Relaxed structures: Pnma Ni2Si(001) on R-3c InF3(10-14)

2 cells of Ni2Si(001) on 1 of InF3(10-14), with [100] along [1-210]; the film is strained by +3.7% and +3.5% in the plane and −2.5% along its normal. The learned potential PET-MAD placed the film on the substrate, for up to three pairs of terminations. DFT then relaxed up to 6 Å on each side of the interface, with the rest of the substrate held and the rest of the film rigid, and the same atoms of each slab alone.

The interface (42 F, 14 In, 32 Ni and 16 Si atoms), relaxed in r2SCAN+rVV10:
104
Lattice="5.0827 0 0 0 7.6715 0 0 0 48" pbc="T T F"
F 1.116 3.408 7.366
F 3.954 7.295 7.404
In 0.065 2.79 8.871
In 5.019 6.635 8.882
F 0.828 0.858 9.001
F 4.273 4.696 8.976
F 3.441 2.084 9.789
F 1.65 5.92 9.788
F 0.933 3.143 10.726
F 4.158 6.971 10.741
F 1.75 0.426 11.717
In 2.567 2.33 11.694
F 3.331 4.262 11.712
In 2.513 6.166 11.696
F 4.245 1.588 12.639
F 0.838 5.421 12.639
F 1.673 2.641 13.552
F 3.409 6.476 13.552
In 0 1.873 14.52
F 4.277 3.791 14.52
In 0 5.709 14.52
F 0.805 7.627 14.52
F 3.409 1.105 15.488
F 1.673 4.941 15.488
F 0.868 2.172 16.386
F 4.215 6.008 16.386
In 2.541 1.405 17.355
F 3.347 3.323 17.355
In 2.541 5.24 17.355
F 1.736 7.158 17.355
F 4.215 0.637 18.323
F 0.868 4.473 18.323
F 1.673 1.704 19.221
F 3.409 5.54 19.221
In 0 0.936 20.189
F 4.277 2.854 20.189
In 0 4.772 20.189
F 0.805 6.69 20.189
F 3.409 0.169 21.157
F 1.673 4.004 21.157
F 4.221 5.065 22.041
F 0.876 1.218 22.054
In 2.57 0.495 23.022
F 3.352 2.412 22.988
In 2.535 4.328 23.015
F 1.762 6.251 22.998
F 1.006 3.48 24.14
F 4.186 7.37 24.067
F 3.601 4.726 24.747
F 1.665 0.831 24.868
F 0.863 5.716 25.649
F 4.279 1.846 25.683
In 5.049 3.805 25.916
In 0.068 7.636 25.882
F 2.605 3.516 26.649
F 2.914 7.066 26.698
Si 2.145 7.27 28.127
Si 2.057 3.508 28.169
Ni 4.996 3.533 28.482
Ni 5.081 7.36 28.483
Ni 1.536 1.56 29.181
Ni 1.488 5.42 29.255
Si 4.287 1.598 29.421
Si 4.245 5.438 29.41
Ni 3.135 3.506 30.12
Ni 3.164 7.359 30.111
Ni 0.625 3.486 30.848
Ni 0.635 7.345 30.864
Si 1.911 1.587 31.415
Si 1.917 5.421 31.45
Ni 4.202 1.591 31.7
Ni 4.213 5.424 31.691
Ni 2.467 3.499 32.592
Ni 2.474 7.349 32.589
Si 4.718 3.51 32.922
Si 4.718 7.345 32.925
Ni 0.933 1.595 33.54
Ni 0.933 5.431 33.54
Ni 3.475 1.593 34.171
Ni 3.475 5.429 34.171
Si 2.192 3.505 34.804
Si 2.192 7.341 34.804
Ni 4.978 3.525 35.148
Ni 4.978 7.361 35.148
Ni 1.616 1.592 35.971
Ni 1.616 5.427 35.971
Si 4.407 1.604 36.278
Si 4.407 5.44 36.278
Ni 3.089 3.515 36.951
Ni 3.089 7.351 36.951
Ni 0.553 3.518 37.598
Ni 0.553 7.354 37.598
Si 1.877 1.6 38.202
Si 1.877 5.436 38.202
Ni 4.133 1.6 38.447
Ni 4.133 5.436 38.447
Ni 2.371 3.518 39.431
Ni 2.371 7.353 39.431
Si 4.663 3.518 39.898
Si 4.663 7.354 39.898
Ni 0.863 1.599 40.174
Ni 0.863 5.435 40.174
Ni 3.391 1.6 40.635
Ni 3.391 5.435 40.635

The strained slab of Pnma Ni2Si(001) alone (32 Ni and 16 Si atoms), relaxed in r2SCAN+rVV10:
48
Lattice="5.0827 0 0 0 7.6715 0 0 0 25.6" pbc="T T F"
Si 2.303 3.493 6.532
Si 2.303 7.329 6.532
Ni 5.039 3.493 6.833
Ni 5.039 7.329 6.833
Ni 1.607 1.575 7.564
Ni 1.607 5.411 7.564
Si 4.389 1.575 7.844
Si 4.389 5.411 7.844
Ni 3.229 3.493 8.586
Ni 3.229 7.329 8.586
Ni 0.717 3.493 9.211
Ni 0.717 7.329 9.211
Si 1.997 1.575 9.797
Si 1.997 5.411 9.797
Ni 4.298 1.575 10.113
Ni 4.298 5.411 10.113
Ni 2.55 3.493 10.993
Ni 2.55 7.329 10.993
Si 4.822 3.494 11.306
Si 4.822 7.33 11.306
Ni 1.04 1.578 11.936
Ni 1.04 5.414 11.936
Ni 3.583 1.576 12.568
Ni 3.583 5.412 12.568
Si 2.3 3.487 13.2
Si 2.3 7.323 13.2
Ni 0.003 3.508 13.545
Ni 0.003 7.343 13.545
Ni 1.724 1.574 14.367
Ni 1.724 5.41 14.367
Si 4.515 1.586 14.674
Si 4.515 5.422 14.674
Ni 3.196 3.497 15.348
Ni 3.196 7.333 15.348
Ni 0.661 3.501 15.994
Ni 0.661 7.336 15.994
Si 1.984 1.583 16.598
Si 1.984 5.418 16.598
Ni 4.241 1.583 16.843
Ni 4.241 5.419 16.843
Ni 2.478 3.5 17.828
Ni 2.478 7.336 17.828
Si 4.77 3.5 18.295
Si 4.77 7.336 18.295
Ni 0.971 1.581 18.57
Ni 0.971 5.417 18.57
Ni 3.498 1.582 19.032
Ni 3.498 5.418 19.032

The interface (42 F, 14 In, 32 Ni and 16 Si atoms), relaxed in r2SCAN+rVV10:
104
Lattice="5.0827 0 0 0 7.6715 0 0 0 46.08" pbc="T T F"
F 1.116 3.408 6.56
F 3.954 7.295 6.598
In 0.065 2.79 8.065
In 5.019 6.635 8.076
F 0.828 0.858 8.194
F 4.273 4.696 8.169
F 3.441 2.084 8.983
F 1.65 5.92 8.982
F 0.933 3.143 9.92
F 4.158 6.971 9.934
F 1.75 0.426 10.911
In 2.567 2.33 10.888
F 3.331 4.262 10.905
In 2.513 6.166 10.89
F 4.245 1.588 11.832
F 0.838 5.421 11.832
F 1.673 2.641 12.746
F 3.409 6.476 12.746
In 0 1.873 13.714
F 4.277 3.791 13.714
In 0 5.709 13.714
F 0.805 7.627 13.714
F 3.409 1.105 14.682
F 1.673 4.941 14.682
F 0.868 2.172 15.58
F 4.215 6.008 15.58
In 2.541 1.405 16.549
F 3.347 3.323 16.549
In 2.541 5.24 16.549
F 1.736 7.158 16.549
F 4.215 0.637 17.517
F 0.868 4.473 17.517
F 1.673 1.704 18.415
F 3.409 5.54 18.415
In 0 0.936 19.383
F 4.277 2.854 19.383
In 0 4.772 19.383
F 0.805 6.69 19.383
F 3.409 0.169 20.351
F 1.673 4.004 20.351
F 0.876 1.208 21.241
F 4.203 5.07 21.24
F 3.304 2.439 22.109
In 2.588 0.499 22.214
In 2.514 4.347 22.22
F 1.747 6.266 22.238
F 4.193 7.3 23.234
F 0.907 3.615 23.324
F 1.574 0.904 23.972
F 3.47 4.722 24.042
F 4.159 1.883 24.56
F 0.831 5.722 25.032
In 0.003 0.067 25.068
In 4.936 3.728 25.121
F 2.915 7.181 25.631
F 2.265 3.101 25.712
Ni 1.142 1.61 27.018
Ni 1.16 5.514 27.041
Si 2.534 3.627 27.303
Si 2.521 7.429 27.251
Ni 4.766 3.599 27.714
Ni 4.835 7.46 27.761
Ni 3.128 1.674 28.482
Ni 3.149 5.549 28.474
Si 0.235 1.688 28.989
Si 0.255 5.517 28.992
Ni 1.657 3.58 29.499
Ni 1.685 7.436 29.562
Ni 4.21 3.607 30.161
Ni 4.231 7.436 30.184
Si 2.938 1.671 30.758
Si 2.934 5.517 30.752
Ni 0.68 1.677 31.144
Ni 0.685 5.505 31.146
Ni 2.408 3.587 31.955
Ni 2.415 7.425 31.973
Si 0.12 3.589 32.289
Si 0.12 7.425 32.289
Ni 3.923 1.664 32.921
Ni 3.923 5.5 32.921
Ni 1.379 1.668 33.556
Ni 1.379 5.503 33.556
Si 2.658 3.591 34.188
Si 2.658 7.427 34.188
Ni 4.958 3.57 34.53
Ni 4.958 7.406 34.53
Ni 3.241 1.668 35.34
Ni 3.241 5.503 35.34
Si 0.44 1.659 35.728
Si 0.44 5.495 35.728
Ni 1.731 3.581 36.323
Ni 1.731 7.417 36.323
Ni 4.276 3.58 36.913
Ni 4.276 7.415 36.913
Si 2.94 1.665 37.548
Si 2.94 5.5 37.548
Ni 0.748 1.664 37.995
Ni 0.748 5.499 37.995
Ni 2.381 3.583 38.752
Ni 2.381 7.418 38.752
Si 0.016 3.584 39.112
Si 0.016 7.419 39.112
Ni 3.922 1.666 39.508
Ni 3.922 5.502 39.508

The strained slab of Pnma Ni2Si(001) alone (32 Ni and 16 Si atoms), relaxed in r2SCAN+rVV10:
48
Lattice="5.0827 0 0 0 7.6715 0 0 0 25.6" pbc="T T F"
Ni 1.34 1.704 6.528
Ni 1.34 5.538 6.528
Si 2.527 3.621 6.923
Si 2.524 7.457 6.922
Ni 4.871 3.62 7.302
Ni 4.871 7.456 7.301
Ni 3.237 1.702 8.067
Ni 3.237 5.539 8.067
Si 0.359 1.701 8.485
Si 0.359 5.537 8.485
Ni 1.697 3.619 9.118
Ni 1.697 7.455 9.119
Ni 4.228 3.619 9.731
Ni 4.228 7.454 9.731
Si 2.929 1.7 10.32
Si 2.929 5.535 10.32
Ni 0.657 1.7 10.691
Ni 0.657 5.536 10.69
Ni 2.388 3.616 11.53
Ni 2.388 7.452 11.53
Si 0.097 3.618 11.849
Si 0.097 7.453 11.849
Ni 3.899 1.692 12.481
Ni 3.899 5.528 12.481
Ni 1.356 1.696 13.116
Ni 1.356 5.531 13.116
Si 2.635 3.62 13.748
Si 2.635 7.455 13.748
Ni 4.935 3.598 14.091
Ni 4.935 7.434 14.091
Ni 3.217 1.696 14.901
Ni 3.217 5.532 14.901
Si 0.417 1.687 15.288
Si 0.417 5.523 15.288
Ni 1.707 3.609 15.883
Ni 1.707 7.445 15.883
Ni 4.252 3.608 16.473
Ni 4.252 7.444 16.473
Si 2.917 1.693 17.109
Si 2.917 5.529 17.109
Ni 0.725 1.692 17.556
Ni 0.725 5.527 17.556
Ni 2.357 3.611 18.312
Ni 2.357 7.446 18.312
Si 5.075 3.612 18.672
Si 5.075 7.447 18.672
Ni 3.898 1.694 19.068
Ni 3.898 5.53 19.068

The interface (42 F, 14 In, 32 Ni and 16 Si atoms), relaxed in r2SCAN+rVV10:
104
Lattice="5.0827 0 0 0 7.6715 0 0 0 46.08" pbc="T T F"
F 1.116 3.408 6.544
F 3.954 7.295 6.582
In 0.065 2.79 8.049
In 5.019 6.635 8.06
F 0.828 0.858 8.178
F 4.273 4.696 8.153
F 3.441 2.084 8.967
F 1.65 5.92 8.966
F 0.933 3.143 9.903
F 4.158 6.971 9.918
F 1.75 0.426 10.895
In 2.567 2.33 10.872
F 3.331 4.262 10.889
In 2.513 6.166 10.874
F 4.245 1.588 11.816
F 0.838 5.421 11.816
F 1.673 2.641 12.73
F 3.409 6.476 12.73
In 0 1.873 13.698
F 4.277 3.791 13.698
In 0 5.709 13.698
F 0.805 7.627 13.698
F 3.409 1.105 14.666
F 1.673 4.941 14.666
F 0.868 2.172 15.564
F 4.215 6.008 15.564
In 2.541 1.405 16.532
F 3.347 3.323 16.532
In 2.541 5.24 16.532
F 1.736 7.158 16.532
F 4.215 0.637 17.5
F 0.868 4.473 17.5
F 1.673 1.704 18.399
F 3.409 5.54 18.399
In 0 0.936 19.367
F 4.277 2.854 19.367
In 0 4.772 19.367
F 0.805 6.69 19.367
F 3.409 0.169 20.335
F 1.673 4.004 20.335
F 0.835 1.239 21.239
F 4.227 5.033 21.247
F 1.817 6.256 22.021
In 2.536 0.506 22.174
F 3.316 2.418 22.174
In 2.511 4.322 22.209
F 0.881 3.592 23.293
F 4.055 7.575 23.442
F 1.628 0.863 24.003
F 3.378 4.601 24.086
F 0.764 5.978 24.375
F 4.324 2.156 25.071
In 0.057 4.177 25.131
In 0.097 0.18 25.167
F 1.881 2.715 25.635
F 2.666 6.268 25.989
Ni 4.551 6.111 26.986
Ni 4.248 2.338 27.13
Si 1.985 2.371 27.252
Si 1.668 6.151 27.295
Ni 0.669 0.497 27.846
Ni 0.636 4.186 27.915
Ni 3.129 0.443 28.466
Ni 3.114 4.303 28.46
Si 4.41 2.376 29.244
Si 4.369 6.219 29.181
Ni 1.631 2.368 29.494
Ni 1.691 6.214 29.5
Ni 5.017 0.438 30.308
Ni 4.999 4.319 30.32
Si 2.229 0.462 30.641
Si 2.216 4.283 30.641
Ni 3.466 2.372 31.304
Ni 3.478 6.209 31.315
Ni 0.931 2.377 31.933
Ni 0.94 6.212 31.927
Si 4.748 0.463 32.547
Si 4.748 4.298 32.547
Ni 2.451 0.443 32.891
Ni 2.451 4.278 32.891
Ni 4.171 2.366 33.718
Ni 4.171 6.202 33.718
Si 1.873 2.345 34.061
Si 1.873 6.181 34.061
Ni 0.593 0.434 34.693
Ni 0.593 4.27 34.693
Ni 3.134 0.436 35.284
Ni 3.134 4.272 35.284
Si 4.366 2.352 35.991
Si 4.366 6.187 35.991
Ni 1.626 2.352 36.288
Ni 1.626 6.187 36.288
Ni 4.967 0.434 37.088
Ni 4.967 4.269 37.088
Si 2.235 0.433 37.404
Si 2.235 4.269 37.404
Ni 3.501 2.352 38.25
Ni 3.501 6.188 38.25
Ni 0.892 2.351 38.662
Ni 0.892 6.187 38.662
Si 4.726 0.434 39.332
Si 4.726 4.27 39.332
Ni 2.339 0.435 39.532
Ni 2.339 4.271 39.532

The strained slab of Pnma Ni2Si(001) alone (32 Ni and 16 Si atoms), relaxed in r2SCAN+rVV10:
48
Lattice="5.0827 0 0 0 7.6715 0 0 0 25.6" pbc="T T F"
Ni 4.191 2.391 6.565
Ni 4.191 6.227 6.565
Si 1.835 2.391 6.792
Si 1.835 6.227 6.792
Ni 0.581 0.473 7.416
Ni 0.581 4.309 7.416
Ni 3.056 0.474 7.869
Ni 3.056 4.31 7.869
Si 4.375 2.392 8.694
Si 4.375 6.228 8.694
Ni 1.616 2.391 9.03
Ni 1.616 6.227 9.03
Ni 4.987 0.474 9.806
Ni 4.987 4.31 9.806
Si 2.226 0.473 10.13
Si 2.226 4.308 10.13
Ni 3.468 2.388 10.796
Ni 3.468 6.224 10.797
Ni 0.925 2.394 11.437
Ni 0.925 6.23 11.437
Si 4.74 0.481 12.044
Si 4.74 4.317 12.044
Ni 2.443 0.461 12.388
Ni 2.443 4.296 12.388
Ni 4.163 2.384 13.215
Ni 4.163 6.22 13.215
Si 1.864 2.363 13.558
Si 1.864 6.199 13.558
Ni 0.585 0.453 14.19
Ni 0.585 4.288 14.19
Ni 3.126 0.454 14.781
Ni 3.126 4.29 14.781
Si 4.358 2.37 15.488
Si 4.358 6.206 15.488
Ni 1.618 2.37 15.785
Ni 1.618 6.205 15.785
Ni 4.959 0.452 16.585
Ni 4.959 4.287 16.585
Si 2.227 0.452 16.901
Si 2.227 4.287 16.901
Ni 3.493 2.37 17.747
Ni 3.493 6.206 17.747
Ni 0.884 2.369 18.159
Ni 0.884 6.205 18.159
Si 4.718 0.453 18.829
Si 4.718 4.288 18.829
Ni 2.331 0.453 19.029
Ni 2.331 4.289 19.029
